Relaxed point defects in Cs4InGa3Se8 (Cc)

Each is one defect in a periodic cell, named by the atoms that it adds and removes. Nearby atoms may have rearranged, and its site needn't be the most stable one. Unless it was free, the lattice is the bulk crystal's, which may come from another functional.

One interstitial Ga atom (Cs16Ga13In4Se32, charge +1), relaxed in r2SCAN:
65
Lattice="11.282 0 -0.0163 0 11.2821 0 -2.8354 0 16.7891" pbc="T T T"
Ga 2.246 2.029 1.118
Se 10.418 7.805 1.288
Se 4.992 1.826 1.353
Se 7.735 5.092 1.363
Se 2.364 10.537 1.423
Cs 10.135 2.35 1.632
Cs 1.849 5.394 1.635
Cs 5.015 7.711 1.662
Cs 7.796 10.496 1.691
In 6.29 3.552 2.912
Ga 9.159 6.425 2.863
In 0.625 9.194 2.938
Ga 3.756 0.5 3.047
Se 2.14 1.998 4.065
Se 10.56 4.933 4.134
Se 4.694 5.073 4.186
Se 7.709 7.778 4.21
Se 7.833 2.034 4.295
Se 2.221 7.714 4.305
Se 5.085 10.366 4.328
Se 10.432 10.783 4.26
Ga 3.475 3.474 5.483
Ga 0.656 6.353 5.532
Ga 9.16 9.174 5.538
Ga 6.343 0.698 5.615
Cs 7.735 4.94 6.583
Cs 2.081 10.559 6.637
Cs -0.679 2.145 6.728
Cs 4.934 7.683 6.773
Se 1.997 4.81 6.919
Se 4.87 2.109 6.964
Se -0.719 7.763 6.985
Se 7.746 10.546 7.021
Se 0.764 0.608 9.738
Se 9.074 3.563 9.67
Se 6.417 6.232 9.745
Se 3.458 9.198 9.661
Cs 6.333 0.704 10.132
Cs 3.507 3.506 10.11
Cs 0.667 6.305 10.126
Cs 9.153 9.133 10.121
Ga 7.775 4.874 11.243
Ga 2.142 10.516 11.207
In -0.737 2.108 11.259
In 4.915 7.744 11.251
Se 3.522 0.714 12.516
Se 9.138 6.371 12.544
Se 0.668 9.129 12.515
Se 6.286 3.514 12.551
Se 9.067 0.559 12.666
Se 0.818 3.585 12.683
Se 3.425 6.198 12.666
Se 6.457 9.23 12.675
Ga 7.716 2.12 13.89
Ga -0.751 4.936 13.895
Ga 2.096 7.766 13.897
Ga 4.894 10.576 13.898
Cs 0.788 0.584 14.829
Cs 6.307 6.349 14.96
Cs 3.53 3.487 15.068
Cs -2.089 9.13 15.067
Se 6.246 0.769 15.347
Se -2.157 3.53 15.349
Se 0.619 6.408 15.337
Se 3.493 9.172 15.349

One interstitial Ga atom (Cs16Ga13In4Se32, charge +2, atomic moments summing to 0.7 μB), relaxed in r2SCAN:
65
Lattice="11.282 0 -0.0163 0 11.2821 0 -2.8354 0 16.7891" pbc="T T T"
Ga 4.932 10.701 0.919
Se 4.792 2.01 1.237
Se 7.973 4.88 1.321
Se 10.71 7.534 1.259
Se 2.312 10.652 1.304
Cs 10.594 2.189 1.615
Cs 8.337 10.268 1.6
Cs 2.074 4.912 1.676
Cs 5.194 7.274 1.667
Ga 9.321 6.276 2.834
In 6.497 3.385 2.862
In 0.853 8.972 2.903
Ga 3.442 0.821 2.973
Se 5.005 10.492 3.874
Se 8.017 1.811 4.145
Se 7.839 7.699 4.083
Se 1.984 2.139 4.202
Se -0.622 4.814 4.198
Se 4.904 4.879 4.205
Se -0.607 10.616 4.233
Se 2.419 7.521 4.277
Ga 6.413 0.562 5.398
Ga 3.571 3.398 5.54
Ga 0.78 6.255 5.531
Ga 9.292 9.054 5.454
Cs 7.792 4.925 6.553
Cs 2.127 10.497 6.637
Cs 5.034 7.75 6.717
Cs -0.709 2.075 6.771
Se 7.745 10.391 6.84
Se 4.957 1.881 6.86
Se 2.149 4.794 6.97
Se -0.616 7.688 6.955
Se 9.01 3.664 9.631
Se 3.413 9.28 9.741
Se 0.729 0.676 9.756
Se 6.319 6.364 9.792
Cs 6.239 0.712 10.136
Cs 3.502 3.598 10.128
Cs 9.081 9.188 10.09
Cs 0.699 6.445 10.154
In -0.807 2.216 11.215
Ga 7.72 4.966 11.21
Ga 2.078 10.61 11.258
In 4.844 7.847 11.355
Se 6.221 3.606 12.51
Se 9.089 6.464 12.505
Se 8.95 0.66 12.588
Se 3.398 0.853 12.581
Se 0.752 3.735 12.609
Se 0.556 9.286 12.577
Se 3.38 6.382 12.887
Se 6.315 9.314 12.882
Ga 7.668 2.244 13.855
Ga -0.825 5.026 13.875
Ga 1.893 7.892 13.976
Ga 4.798 10.795 13.97
Cs 0.435 0.964 14.779
Cs 3.491 3.561 15.035
Cs 6.422 6.269 14.978
Cs -2.13 9.205 15.038
Se -2.183 3.594 15.337
Se 6.191 0.95 15.365
Se 0.47 6.503 15.385
Se 3.243 9.45 15.531

One interstitial In atom (Cs16Ga12In5Se32, charge +3), loosely relaxed in r2SCAN:
65
Lattice="11.282 0 -0.0163 0 11.2821 0 -2.8354 0 16.7891" pbc="T T T"
In 4.909 10.738 0.868
Se 4.738 2.085 1.262
Se 8.015 4.844 1.333
Se 10.755 7.495 1.271
Se 2.24 10.676 1.293
Cs 10.618 2.189 1.633
Cs 8.489 10.222 1.589
Cs 2.061 4.901 1.726
Cs 5.235 7.134 1.668
Ga 9.348 6.257 2.847
In 6.54 3.384 2.896
In 0.858 8.928 2.943
Ga 3.371 0.838 2.983
Se 5.031 10.459 3.665
Se 8.049 1.752 4.106
Se 7.845 7.687 4.057
Se 1.943 2.129 4.244
Se -0.614 4.795 4.23
Se 4.922 4.837 4.242
Se 2.454 7.504 4.297
Se -0.588 10.597 4.251
Ga 6.458 0.505 5.34
Ga 9.297 9.024 5.443
Ga 0.808 6.228 5.548
Ga 3.563 3.369 5.56
Cs 7.822 4.975 6.573
Cs 2.077 10.447 6.697
Se 4.924 1.737 6.772
Cs -0.735 2.058 6.809
Cs 5.003 7.707 6.76
Se 7.703 10.32 6.81
Se -0.612 7.665 6.949
Se 2.172 4.774 7.004
Se 8.976 3.666 9.642
Se 0.728 0.663 9.802
Se 6.276 6.369 9.845
Se 3.399 9.27 9.802
Cs 6.219 0.712 10.115
Cs 3.488 3.589 10.146
Cs 9.059 9.18 10.083
Cs 0.692 6.45 10.157
In -0.828 2.226 11.222
Ga 7.698 4.965 11.236
Ga 2.068 10.597 11.307
In 4.818 7.845 11.42
Se 6.201 3.602 12.532
Se 9.072 6.47 12.516
Se 8.924 0.659 12.585
Se 3.365 0.854 12.647
Se 0.741 3.751 12.61
Se 0.529 9.311 12.652
Se 3.38 6.422 13.029
Se 6.279 9.295 12.981
Ga 7.661 2.248 13.861
Ga -0.849 5.024 13.876
Ga 1.785 7.852 14.021
Ga 4.846 10.875 13.987
Cs 0.352 1.032 14.768
Cs 6.465 6.219 15.027
Cs 3.481 3.562 15.065
Cs -2.155 9.21 15.063
Se -2.184 3.585 15.338
Se 6.192 0.988 15.412
Se 0.401 6.49 15.438
Se 3.231 9.461 15.707

One interstitial In atom (Cs16Ga12In5Se32, charge +1), relaxed in r2SCAN:
65
Lattice="11.282 0 -0.0163 0 11.2821 0 -2.8354 0 16.7891" pbc="T T T"
Cs 8.889 9.46 0.489
Se 4.785 2.185 1.429
Se 7.822 5.054 1.366
Se 11.047 7.2 1.357
Se 2.153 10.715 1.401
Cs 10.418 2.183 1.665
Cs 4.882 7.936 1.686
Cs 2.246 4.811 1.791
In 6.799 0.228 2.288
Ga 3.38 0.842 2.943
Ga 9.319 6.308 2.855
In 0.765 9.081 2.925
In 6.268 3.744 2.979
Se 7.779 7.82 3.931
Se 10.394 10.693 4.05
Se 4.846 10.656 4.234
Se 7.757 2.083 4.325
Se 1.958 2.182 4.281
Se -0.727 4.842 4.302
Se 4.762 5.171 4.435
Se 2.275 7.669 4.432
Ga 9.118 9.175 5.396
Ga 3.44 3.541 5.627
Ga 0.638 6.347 5.599
Ga 6.218 0.781 5.685
Cs 7.782 5.085 6.629
Cs 1.964 10.543 6.645
Cs -0.771 2.066 6.739
Cs 5.033 7.889 6.762
Se -0.8 7.826 6.947
Se 7.677 10.531 6.909
Se 4.839 2.155 7.099
Se 1.971 4.874 7.057
Se 9.089 3.586 9.646
Se 0.738 0.626 9.728
Se 3.493 9.256 9.689
Se 6.432 6.334 9.759
Cs 3.503 3.575 10.146
Cs 0.661 6.366 10.136
Cs 9.115 9.169 10.12
Cs 6.311 0.7 10.163
Ga 7.79 4.911 11.196
Ga 2.123 10.558 11.203
In -0.746 2.125 11.26
In 4.928 7.803 11.307
Se 3.456 0.803 12.495
Se 6.304 3.545 12.493
Se -2.111 6.372 12.542
Se 0.631 9.16 12.472
Se 9.056 0.578 12.674
Se 0.807 3.612 12.669
Se 3.446 6.238 12.7
Se 6.43 9.253 12.827
Ga 7.74 2.185 13.868
Ga -0.747 4.937 13.921
Ga 2.046 7.791 13.866
Ga 4.796 10.665 13.873
Cs 6.446 6.161 14.945
Cs 0.664 0.756 14.983
Cs -1.888 9.037 15.024
Cs 3.484 3.542 15.098
Se 6.138 0.95 15.267
Se 3.298 9.313 15.312
Se -2.132 3.529 15.382
Se 0.644 6.397 15.35

One interstitial In atom (Cs16Ga12In5Se32, charge +2, atomic moments summing to 0.7 μB), relaxed in r2SCAN:
65
Lattice="11.282 0 -0.0163 0 11.2821 0 -2.8354 0 16.7891" pbc="T T T"
In 4.954 10.684 0.888
Se 4.692 2.145 1.303
Se 10.719 7.517 1.281
Se 7.971 4.864 1.35
Se 2.165 10.733 1.352
Cs 10.579 2.188 1.648
Cs 8.422 10.233 1.602
Cs 2.055 4.919 1.713
Cs 5.207 7.177 1.678
In 6.469 3.406 2.911
Ga 9.316 6.273 2.855
In 0.823 8.987 2.938
Ga 3.374 0.865 3.004
Se 4.931 10.524 3.918
Se 7.822 7.697 4.093
Se 7.982 1.794 4.157
Se -0.635 4.821 4.236
Se 1.946 2.172 4.279
Se 4.906 4.905 4.289
Se 2.404 7.536 4.297
Se -0.641 10.612 4.288
Ga 6.386 0.56 5.433
Ga 9.25 9.053 5.492
Ga 3.551 3.421 5.597
Ga 0.769 6.27 5.559
Cs 7.797 4.939 6.579
Cs 5.008 7.739 6.743
Cs 2.112 10.502 6.661
Cs -0.744 2.059 6.801
Se 4.944 1.892 6.894
Se 7.697 10.377 6.884
Se 2.13 4.824 7.019
Se -0.642 7.692 6.979
Se 9.009 3.64 9.651
Se 3.408 9.265 9.749
Se 0.729 0.656 9.768
Se 6.333 6.328 9.783
Cs 6.248 0.7 10.144
Cs 3.494 3.567 10.141
Cs 9.088 9.179 10.099
Cs 0.689 6.421 10.161
In -0.806 2.192 11.227
Ga 7.721 4.947 11.228
In 4.856 7.816 11.334
Ga 2.077 10.59 11.272
Se 6.226 3.585 12.532
Se 9.091 6.444 12.521
Se 8.948 0.646 12.607
Se 3.405 0.811 12.612
Se 0.745 3.717 12.622
Se 0.576 9.259 12.607
Se 3.384 6.308 12.82
Se 6.369 9.289 12.813
Ga 7.661 2.22 13.884
Ga -0.822 5.015 13.896
Ga 1.926 7.82 13.946
Ga 4.843 10.731 13.939
Cs 0.412 0.971 14.793
Cs 6.4 6.272 14.996
Cs 3.5 3.537 15.06
Cs -2.122 9.177 15.058
Se 6.192 0.894 15.373
Se -2.192 3.589 15.353
Se 0.5 6.476 15.397
Se 3.402 9.263 15.452

Se in place of one Cs atom (Cs15Ga12In4Se33, charge +1), relaxed in r2SCAN:
64
Lattice="11.282 0 -0.0163 0 11.2821 0 -2.8354 0 16.7891" pbc="T T T"
Se 10.431 7.658 1.245
Se 4.829 1.978 1.252
Se 7.747 5.076 1.321
Se 2.25 10.579 1.334
Cs 4.982 7.801 1.442
Cs 10.837 2.389 1.559
Cs 7.797 10.623 1.648
In 6.331 3.435 2.69
In 0.61 9.158 2.697
Ga 3.561 0.683 2.865
Ga 9.132 6.389 2.854
Se 2.731 5.565 3.079
Se 2.038 2.024 4.165
Se 10.47 4.87 4.163
Se 7.668 7.775 4.156
Se 4.941 10.494 4.169
Se 7.805 2.106 4.299
Se 4.678 4.966 4.292
Se 2.138 7.505 4.303
Se -0.724 10.631 4.302
Ga 6.296 0.672 5.509
Ga 9.128 9.124 5.502
Ga 3.361 3.31 5.647
Ga 0.478 6.19 5.658
Cs 7.798 4.987 6.648
Cs -0.745 2.063 6.721
Cs 2.164 10.628 6.661
Cs 5.053 7.862 6.786
Se 7.725 10.548 6.942
Se 4.938 2.103 7.004
Se 1.982 4.806 7.01
Se -0.73 7.768 7.015
Se 9.095 3.569 9.622
Se 0.789 0.632 9.715
Se 6.418 6.272 9.711
Se 3.476 9.234 9.654
Cs 9.162 9.184 10.139
Cs 6.34 0.7 10.158
Cs 3.524 3.529 10.153
Cs 0.704 6.361 10.17
In -0.725 2.125 11.24
Ga 7.789 4.886 11.19
Ga 2.161 10.559 11.214
In 4.933 7.78 11.253
Se 3.525 0.755 12.528
Se 6.301 3.528 12.493
Se 9.161 6.385 12.47
Se 0.678 9.19 12.509
Se 9.066 0.578 12.628
Se 0.838 3.62 12.62
Se 3.442 6.236 12.648
Se 6.478 9.263 12.67
Ga 7.765 2.185 13.866
Ga -0.73 4.961 13.854
Ga 2.094 7.8 13.882
Ga 4.913 10.615 13.898
Cs 0.66 0.725 14.912
Cs 6.366 6.3 14.905
Cs 3.527 3.511 15.04
Cs -2.049 9.089 15.044
Se 6.283 0.828 15.313
Se -2.109 3.572 15.307
Se 0.624 6.43 15.289
Se 3.513 9.205 15.327

Se in place of one Cs atom (Cs15Ga12In4Se33, charge -1), relaxed in r2SCAN:
64
Lattice="11.282 0 -0.0163 0 11.2821 0 -2.8354 0 16.7891" pbc="T T T"
Se 9.043 3.484 0.634
Se 4.882 2.063 1.315
Se 10.54 7.715 1.325
Se 2.303 10.565 1.392
Se 7.693 5.181 1.579
Cs 1.679 4.606 1.664
Cs 4.876 7.812 1.703
Cs 8.042 11.007 1.661
Ga 3.592 0.718 2.877
In 0.727 9.173 2.93
In 6.257 3.441 3.015
Ga 9.292 6.488 2.985
Se 2.08 2.057 4.19
Se 7.74 7.864 4.167
Se 5.021 10.553 4.18
Se 10.54 4.901 4.252
Se 4.739 5.053 4.301
Se 2.235 7.609 4.324
Se 10.521 10.727 4.323
Se 7.899 2.052 4.392
Ga 6.332 0.706 5.592
Ga 3.466 3.454 5.562
Ga 0.66 6.324 5.592
Ga 9.195 9.185 5.569
Cs 7.738 4.961 6.566
Cs 2.166 10.54 6.577
Cs -0.616 2.138 6.675
Cs 5.005 7.794 6.682
Se 4.897 2.09 7.032
Se 2.016 4.826 7.024
Se -0.724 7.747 7.043
Se 7.711 10.515 7.028
Se 9.133 3.545 9.607
Se 0.834 0.549 9.693
Se 6.429 6.201 9.697
Se 3.47 9.134 9.664
Cs 6.351 0.653 10.122
Cs 3.567 3.498 10.103
Cs 0.75 6.346 10.135
Cs 9.196 9.123 10.102
In -0.661 2.084 11.185
Ga 7.834 4.859 11.178
In 4.947 7.684 11.247
Ga 2.174 10.477 11.217
Se 3.561 0.67 12.508
Se 6.356 3.471 12.466
Se -2.073 6.343 12.494
Se 9.135 0.52 12.552
Se 0.907 3.576 12.564
Se 0.703 9.129 12.557
Se 6.509 9.16 12.629
Se 3.479 6.174 12.709
Ga 7.809 2.092 13.806
Ga -0.67 4.889 13.825
Ga 2.142 7.757 13.935
Ga 4.951 10.509 13.865
Cs 0.697 0.707 14.989
Cs 6.465 6.199 15.025
Cs 3.602 3.37 15.058
Cs -2.1 9.147 15.128
Se 6.387 0.677 15.213
Se -2.001 3.43 15.225
Se 0.63 6.381 15.318
Se 3.555 9.157 15.375

Se in place of one Cs atom (Cs15Ga12In4Se33, charge -3), loosely relaxed in r2SCAN:
64
Lattice="11.282 0 -0.0163 0 11.2821 0 -2.8354 0 16.7891" pbc="T T T"
Se 4.875 2.002 1.335
Se 10.123 8.04 1.409
Se 7.754 5.06 1.466
Se 2.138 10.649 1.459
Cs 11.001 2.752 1.591
Cs 4.293 7.268 1.605
Cs 7.637 10.643 1.732
Ga 3.531 0.731 2.91
In 6.269 3.5 2.934
Ga 9.094 6.494 2.929
In 0.571 9.177 2.957
Se 2.056 2.094 4.245
Se 10.482 4.996 4.229
Se 4.909 10.525 4.217
Se 7.837 1.991 4.322
Se 7.598 7.787 4.31
Se 4.8 5.034 4.383
Se 2.14 7.708 4.39
Se 10.414 10.751 4.408
Ga 6.269 0.682 5.584
Ga 3.461 3.48 5.583
Ga 0.606 6.359 5.601
Ga 9.098 9.148 5.608
Cs 7.734 4.881 6.597
Cs 2.074 10.587 6.617
Cs -0.646 2.198 6.706
Cs 4.918 7.731 6.702
Se 1.991 4.865 7.026
Se 4.874 2.088 7.051
Se -0.772 7.744 7.093
Se 7.627 10.505 7.054
Se 3.654 9.336 9.576
Se 0.906 0.761 9.692
Se 9.238 3.586 9.68
Se 6.646 6.266 9.664
Cs 6.363 0.697 10.085
Cs 9.218 9.01 10.132
Cs 3.497 3.494 10.167
Cs 0.684 6.227 10.305
In 5.138 7.818 11.109
Ga 2.268 10.619 11.118
Ga 7.898 4.853 11.271
In -0.598 2.16 11.381
Se 9.117 0.364 12.345
Se 6.335 3.421 12.416
Se 3.681 6.229 12.431
Se 0.869 9.186 12.4
Se 3.593 0.746 12.527
Se -2.108 6.281 12.71
Se 6.565 9.247 12.672
Se 0.75 3.672 12.917
Ga 7.738 1.854 13.667
Ga 2.384 7.802 13.715
Ga 4.957 10.565 13.894
Ga -0.953 5.004 14.574
Cs 0.743 0.602 14.957
Cs 3.578 3.557 15.067
Cs 6.457 6.215 15.076
Se 1.112 6.487 15.119
Se -2.132 2.885 15.184
Cs -1.87 8.957 15.165
Se 6.28 0.725 15.263
Se 3.62 9.166 15.289
Se -1.634 5.782 16.783

Se in place of one Cs atom (Cs15Ga12In4Se33, charge -2, atomic moments summing to 0.6 μB), relaxed in r2SCAN:
64
Lattice="11.282 0 -0.0163 0 11.2821 0 -2.8354 0 16.7891" pbc="T T T"
Se 4.946 1.989 1.316
Se 7.804 5.055 1.439
Se 10.272 7.974 1.371
Se 2.188 10.651 1.438
Cs 10.896 2.543 1.632
Cs 4.594 7.459 1.722
Cs 7.729 10.625 1.762
Ga 3.588 0.739 2.89
In 6.314 3.502 2.925
Ga 9.156 6.479 2.903
In 0.637 9.193 2.961
Se 2.104 2.103 4.208
Se 10.538 4.982 4.191
Se 4.938 10.524 4.219
Se 7.88 2.016 4.345
Se 7.65 7.794 4.254
Se 4.841 5.038 4.368
Se 2.193 7.704 4.373
Se 10.45 10.754 4.384
Ga 6.301 0.692 5.578
Ga 3.499 3.482 5.571
Ga 0.647 6.354 5.576
Ga 9.132 9.149 5.583
Cs 7.773 4.922 6.592
Cs 2.104 10.599 6.608
Cs -0.629 2.206 6.702
Cs 4.964 7.758 6.701
Se 4.901 2.087 7.048
Se 2.023 4.864 7.009
Se 7.657 10.5 7.032
Se -0.748 7.744 7.064
Se 3.588 9.308 9.603
Se 0.854 0.733 9.741
Se 9.172 3.562 9.707
Se 6.561 6.261 9.702
Cs 6.362 0.714 10.106
Cs 9.189 9.07 10.115
Cs 3.499 3.497 10.156
Cs 0.656 6.264 10.227
In 5.05 7.807 11.158
Ga 2.225 10.587 11.158
Ga 7.849 4.866 11.267
In -0.658 2.142 11.388
Se 0.783 9.168 12.429
Se 9.075 0.407 12.477
Se 3.564 0.752 12.527
Se 6.323 3.477 12.517
Se 3.557 6.238 12.496
Se -2.113 6.318 12.646
Se 6.519 9.266 12.669
Se 0.771 3.679 12.859
Ga 7.675 1.91 13.777
Ga 2.277 7.822 13.783
Ga 4.912 10.572 13.901
Ga -0.837 5.011 14.315
Cs 0.812 0.548 14.991
Cs 6.261 6.402 15.011
Cs 3.53 3.57 15.125
Se -1.969 2.822 15.218
Se 0.965 6.534 15.241
Cs -1.939 8.952 15.179
Se 6.216 0.733 15.317
Se 3.579 9.172 15.328
Se -1.898 5.399 16.503

Se in place of one Ga atom (Cs16Ga11In4Se33, charge +1), relaxed in r2SCAN:
64
Lattice="11.282 0 -0.0163 0 11.2821 0 -2.8354 0 16.7891" pbc="T T T"
Se 4.868 2.088 1.265
Se 10.537 7.701 1.258
Se 7.842 5.024 1.366
Se 2.19 10.671 1.373
Cs 2.109 4.938 1.706
Cs 7.751 10.573 1.734
Cs 10.559 2.098 1.778
Cs 4.962 7.783 1.769
Ga 3.572 0.766 2.838
Ga 9.224 6.4 2.833
In 6.33 3.522 2.877
In 0.698 9.152 2.887
Se 2.082 2.135 4.143
Se 7.729 7.766 4.135
Se 4.942 10.556 4.142
Se -0.69 4.906 4.151
Se 7.882 2.016 4.272
Se 4.827 5.071 4.274
Se 2.253 7.654 4.284
Se 10.472 10.697 4.268
Ga 6.312 0.698 5.512
Ga 3.51 3.499 5.517
Ga 0.675 6.339 5.521
Ga 9.158 9.124 5.51
Cs 7.765 4.936 6.536
Cs 2.119 10.583 6.544
Cs -0.652 2.159 6.661
Cs 4.998 7.796 6.663
Se 7.682 10.498 6.939
Se 4.919 2.104 6.967
Se 2.037 4.862 6.958
Se -0.721 7.734 6.984
Se 3.464 9.23 9.645
Se 0.846 0.72 9.743
Se 9.177 3.64 9.674
Se 6.54 6.319 9.759
Cs 6.277 0.642 10.044
Cs 3.559 3.543 10.009
Cs 9.206 9.203 10.009
Cs 0.732 6.391 10.079
In -0.771 2.073 11.242
Ga 7.743 4.805 11.203
In 4.928 7.771 11.225
Ga 2.171 10.564 11.204
Se 3.524 0.768 12.525
Se 6.241 3.479 12.483
Se 0.68 9.191 12.493
Se 9.05 0.519 12.618
Se 3.431 6.225 12.628
Se 9.132 6.316 12.587
Se 6.479 9.245 12.643
Se 0.766 3.602 12.763
Ga 7.611 2.015 13.82
Ga 2.188 7.887 13.842
Ga 4.889 10.575 13.884
Se -0.796 4.92 14.093
Cs 0.748 0.602 15.031
Cs 6.236 6.399 15.02
Cs 3.618 3.481 15.15
Cs -2.11 9.193 15.157
Se 6.229 0.724 15.325
Se -2.382 3.323 15.397
Se 0.805 6.642 15.382
Se 3.537 9.211 15.357

Se in place of one In atom (Cs16Ga12In3Se33, charge +1), loosely relaxed in r2SCAN:
64
Lattice="11.282 0 -0.0163 0 11.2821 0 -2.8354 0 16.7891" pbc="T T T"
Se 4.882 2.073 1.268
Se 7.838 5.022 1.348
Se 10.526 7.712 1.262
Se 2.197 10.666 1.354
Cs 10.582 2.122 1.706
Cs 2.111 4.937 1.722
Cs 4.941 7.76 1.703
Cs 7.756 10.577 1.707
Ga 3.571 0.759 2.831
Ga 9.211 6.399 2.824
In 6.337 3.521 2.872
In 0.699 9.161 2.879
Se 2.081 2.124 4.142
Se -0.7 4.909 4.147
Se 7.721 7.767 4.133
Se 4.944 10.549 4.135
Se 7.885 2.016 4.271
Se 4.831 5.066 4.275
Se 2.246 7.655 4.279
Se 10.474 10.704 4.266
Ga 6.316 0.689 5.508
Ga 3.506 3.495 5.514
Ga 0.676 6.331 5.517
Ga 9.145 9.138 5.506
Cs 7.757 4.944 6.528
Cs 2.12 10.578 6.536
Cs -0.65 2.154 6.664
Cs 4.988 7.796 6.668
Se 4.914 2.095 6.96
Se 2.033 4.853 6.962
Se -0.727 7.738 6.967
Se 7.677 10.499 6.955
Se 9.082 3.595 9.691
Se 6.429 6.25 9.718
Se 3.441 9.233 9.697
Se 0.786 0.618 9.782
Cs 3.555 3.545 10.041
Cs 9.137 9.129 10.035
Cs 6.285 0.68 10.064
Cs 0.725 6.402 10.071
Se -0.726 2.132 11.245
Ga 7.749 4.94 11.272
In 4.932 7.754 11.261
Ga 2.175 10.511 11.313
Se 6.288 3.525 12.537
Se 9.16 6.404 12.538
Se 9.068 0.607 12.597
Se 3.529 0.759 12.563
Se 0.795 3.617 12.616
Se 0.648 9.156 12.563
Se 3.416 6.203 12.656
Se 6.487 9.263 12.663
Ga 7.723 2.182 13.906
Ga -0.78 4.967 13.924
Ga 2.094 7.773 13.913
Ga 4.906 10.583 13.906
Cs 0.713 0.689 15.009
Cs 6.313 6.371 15.008
Cs 3.583 3.487 15.141
Cs -2.063 9.134 15.146
Se 6.325 0.753 15.32
Se 0.648 6.364 15.34
Se 3.516 9.163 15.35
Se -2.092 3.496 15.356

Cs in place of one Se atom (Cs17Ga12In4Se31, charge +1), loosely relaxed in r2SCAN:
64
Lattice="11.282 0 -0.0163 0 11.2821 0 -2.8354 0 16.7891" pbc="T T T"
Cs 10.033 2.555 1.139
Se 7.737 5.284 1.223
Se 10.583 7.995 1.223
Se 5.083 2.092 1.32
Cs 2.274 4.908 1.576
Cs 4.961 7.843 1.696
Cs 7.839 10.573 1.738
Se 2.051 0 1.811
Ga 9.203 6.617 2.652
In 6.524 3.61 2.848
In 0.795 9.275 2.975
Ga 3.821 1.168 3.217
Se 10.543 5.04 3.82
Se 7.698 7.73 4.142
Cs 0.542 2.097 4.227
Se 4.927 5.027 4.243
Se 2.314 7.609 4.248
Se 4.998 10.549 4.161
Se 8.037 1.984 4.257
Se 10.436 10.497 4.523
Ga 3.795 3.079 5.109
Ga 0.753 6.146 5.378
Ga 6.467 0.563 5.52
Ga 9.158 8.865 5.66
Se 1.989 4.32 6.526
Cs 7.864 4.886 6.532
Cs 4.996 7.676 6.695
Cs 2.219 10.506 6.665
Se 5.105 2.019 6.921
Se -0.645 7.422 6.983
Se 7.623 10.248 7.039
Cs 9.986 1.612 7.241
Se 6.43 6.238 9.725
Se 3.436 9.177 9.684
Se 0.809 0.609 9.778
Se 9.132 3.662 9.764
Cs 3.518 3.506 9.977
Cs 9.167 9.061 10.141
Cs 6.289 0.661 10.176
Cs 0.719 6.293 10.174
In 4.93 7.733 11.244
In -0.684 2.135 11.305
Ga 7.769 4.938 11.289
Ga 2.148 10.505 11.261
Se 3.49 0.742 12.543
Se 9.089 0.565 12.632
Se 6.284 3.544 12.554
Se 9.151 6.417 12.591
Se 0.658 9.163 12.571
Se 6.46 9.248 12.645
Se 0.863 3.621 12.702
Se 3.435 6.207 12.666
Ga 7.742 2.136 13.842
Ga -0.719 4.97 13.906
Ga 2.122 7.794 13.905
Ga 4.865 10.566 13.862
Cs 6.343 6.446 14.945
Cs 0.705 0.706 15.095
Cs 3.55 3.521 15.054
Cs -2.052 9.219 15.08
Se 6.264 0.741 15.257
Se -2.099 3.516 15.319
Se 0.634 6.453 15.348
Se 3.513 9.186 15.367

Cs in place of one Se atom (Cs17Ga12In4Se31, charge +3), relaxed in r2SCAN:
64
Lattice="11.282 0 -0.0163 0 11.2821 0 -2.8354 0 16.7891" pbc="T T T"
Cs 10.205 2.352 1.312
Se 10.568 7.716 1.266
Se 2.078 10.769 1.34
Se 4.587 2.364 1.42
Se 7.766 5.075 1.387
Cs 1.958 5.213 1.428
Cs 5.052 7.637 1.549
Cs 8.001 10.396 1.563
Ga 4.037 0.297 2.305
Ga 9.25 6.399 2.813
In 0.744 9.094 2.924
In 6.377 3.559 2.961
Cs 1.655 2.134 4.118
Se -0.644 4.865 4.119
Se 7.783 7.768 4.122
Se 4.971 10.437 4.065
Se 7.915 1.989 4.234
Se 10.55 10.742 4.245
Se 2.348 7.62 4.276
Se 4.854 5.143 4.355
Ga 6.374 0.638 5.415
Ga 0.702 6.353 5.467
Ga 9.207 9.132 5.482
Ga 3.952 3.9 6.067
Cs 7.986 5.078 6.65
Se 4.676 1.82 6.841
Cs 5.077 7.857 6.826
Cs 1.981 10.3 6.802
Se 1.913 4.683 6.945
Se 7.66 10.469 6.888
Se -0.674 7.73 6.952
Cs -1.05 1.845 7.063
Se 9.08 3.595 9.697
Se 6.376 6.207 9.727
Se 3.474 9.212 9.693
Se 0.797 0.623 9.759
Cs 6.294 0.694 10.197
Cs 3.491 3.493 10.233
Cs 0.689 6.342 10.214
Cs 9.123 9.118 10.169
In -0.728 2.121 11.278
Ga 7.753 4.885 11.253
In 4.912 7.731 11.271
Ga 2.146 10.52 11.251
Se 0.651 9.172 12.55
Se 9.062 0.567 12.648
Se 3.492 0.73 12.561
Se 6.28 3.524 12.567
Se 9.118 6.373 12.554
Se 0.811 3.605 12.69
Se 3.423 6.22 12.709
Se 6.44 9.227 12.689
Ga 7.728 2.129 13.878
Ga -0.761 4.944 13.899
Ga 2.091 7.81 13.907
Ga 4.86 10.563 13.896
Cs 0.675 0.718 14.898
Cs 6.311 6.35 14.937
Cs 3.54 3.471 15.035
Cs -2.072 9.129 15.001
Se 6.247 0.753 15.305
Se 0.613 6.433 15.324
Se -2.128 3.508 15.357
Se 3.458 9.214 15.394
